Relaxed structures from a DFT study of the etch step HF(g) → F (on 2 Cu) + H (on 3 Cu) (HF breaking its H-F bond) on bare Cu(110)

They can include metastable forms and reference structures, such as a clean host or a free molecule. Learned potentials proposed many of the starting structures, and made any amorphous part.

A slab (Cu72FH), relaxed in r2SCAN+rVV10 with the first 24 atoms held:
74
Lattice="10.07 0 0 0 10.6809 0 0 0 22.5" pbc="T T F"
Cu 1.259 1.78 6
Cu 3.776 1.78 6
Cu 6.294 1.78 6
Cu 8.811 1.78 6
Cu 1.259 5.34 6
Cu 3.776 5.34 6
Cu 6.294 5.34 6
Cu 8.811 5.34 6
Cu 1.259 8.901 6
Cu 3.776 8.901 6
Cu 6.294 8.901 6
Cu 8.811 8.901 6
Cu 0 0 7.259
Cu 2.518 0 7.259
Cu 5.035 0 7.259
Cu 7.552 0 7.259
Cu 0 3.56 7.259
Cu 2.518 3.56 7.259
Cu 5.035 3.56 7.259
Cu 7.552 3.56 7.259
Cu 0 7.121 7.259
Cu 2.518 7.121 7.259
Cu 5.035 7.121 7.259
Cu 7.552 7.121 7.259
Cu 1.259 1.779 8.521
Cu 3.776 1.779 8.522
Cu 6.294 1.777 8.52
Cu 8.81 1.778 8.518
Cu 1.259 5.341 8.52
Cu 3.776 5.342 8.522
Cu 6.292 5.34 8.519
Cu 8.812 5.341 8.52
Cu 1.258 8.9 8.523
Cu 3.776 8.899 8.521
Cu 6.295 8.903 8.523
Cu 8.81 8.901 8.526
Cu 0.002 3.561 9.762
Cu 2.518 3.564 9.763
Cu 5.034 3.559 9.762
Cu 7.551 3.561 9.761
Cu 0 7.119 9.766
Cu 2.516 7.121 9.767
Cu 5.036 7.121 9.766
Cu 7.551 7.118 9.759
Cu 2.517 10.678 9.765
Cu 5.035 10.678 9.766
Cu 7.553 10.679 9.789
Cu 10.068 10.678 9.764
Cu 1.263 1.787 11.075
Cu 3.774 1.785 11.077
Cu 6.292 1.782 11.076
Cu 8.813 1.784 11.071
Cu 1.256 5.344 11.083
Cu 3.775 5.342 11.081
Cu 6.291 5.334 11.074
Cu 8.814 5.333 11.075
Cu 1.257 8.895 11.084
Cu 3.776 8.896 11.082
Cu 6.297 8.901 11.085
Cu 8.808 8.901 11.09
Cu 0.021 0.012 12.201
Cu 2.52 0.002 12.214
Cu 5.022 0.005 12.208
Cu 0.001 3.558 12.216
Cu 2.517 3.564 12.217
Cu 5.034 3.56 12.215
Cu 7.552 3.558 12.214
Cu 2.514 7.118 12.22
Cu 5.04 7.117 12.217
Cu 7.555 7.102 12.209
Cu 10.055 7.123 12.228
Cu 7.547 0.036 12.251
H 8.246 8.941 13.791
F 8.001 9.708 14.291

A slab (Cu72FH), relaxed in r2SCAN+rVV10 with the first 24 atoms held:
74
Lattice="10.07 0 0 0 10.6809 0 0 0 22.5" pbc="T T F"
Cu 1.259 1.78 6
Cu 3.776 1.78 6
Cu 6.294 1.78 6
Cu 8.811 1.78 6
Cu 1.259 5.34 6
Cu 3.776 5.34 6
Cu 6.294 5.34 6
Cu 8.811 5.34 6
Cu 1.259 8.901 6
Cu 3.776 8.901 6
Cu 6.294 8.901 6
Cu 8.811 8.901 6
Cu 0 0 7.259
Cu 2.518 0 7.259
Cu 5.035 0 7.259
Cu 7.552 0 7.259
Cu 0 3.56 7.259
Cu 2.518 3.56 7.259
Cu 5.035 3.56 7.259
Cu 7.552 3.56 7.259
Cu 0 7.121 7.259
Cu 2.518 7.121 7.259
Cu 5.035 7.121 7.259
Cu 7.552 7.121 7.259
Cu 1.258 1.78 8.524
Cu 3.776 1.781 8.523
Cu 6.293 1.78 8.524
Cu 8.811 1.781 8.523
Cu 1.261 5.341 8.52
Cu 3.775 5.339 8.524
Cu 6.292 5.341 8.52
Cu 8.811 5.34 8.521
Cu 1.258 8.903 8.522
Cu 3.776 8.902 8.523
Cu 6.293 8.903 8.522
Cu 8.811 8.901 8.518
Cu 2.518 0.002 9.769
Cu 5.032 0.002 9.769
Cu 7.553 0.002 9.776
Cu 10.068 0.001 9.776
Cu 0 3.564 9.764
Cu 2.515 3.56 9.77
Cu 5.036 3.559 9.77
Cu 7.551 3.564 9.764
Cu 0.001 7.119 9.765
Cu 2.516 7.119 9.767
Cu 5.034 7.12 9.766
Cu 7.549 7.118 9.765
Cu 1.255 1.781 11.089
Cu 3.775 1.784 11.086
Cu 6.295 1.78 11.091
Cu 8.809 1.782 11.082
Cu 1.256 5.34 11.083
Cu 3.774 5.339 11.086
Cu 6.293 5.341 11.083
Cu 8.811 5.346 11.08
Cu 1.261 8.897 11.081
Cu 3.774 8.897 11.082
Cu 6.289 8.898 11.079
Cu 8.811 8.895 11.071
Cu 2.511 3.562 12.223
Cu 5.037 3.563 12.223
Cu 7.56 3.563 12.221
Cu 10.059 3.563 12.222
Cu -0.001 7.124 12.219
Cu 2.517 7.119 12.222
Cu 5.033 7.12 12.22
Cu 7.551 7.125 12.219
Cu 0.012 10.661 12.226
Cu 2.522 10.679 12.218
Cu 5.028 10.677 12.218
Cu 7.537 10.659 12.225
H 8.815 1.738 13.715
F 8.82 0.987 14.296
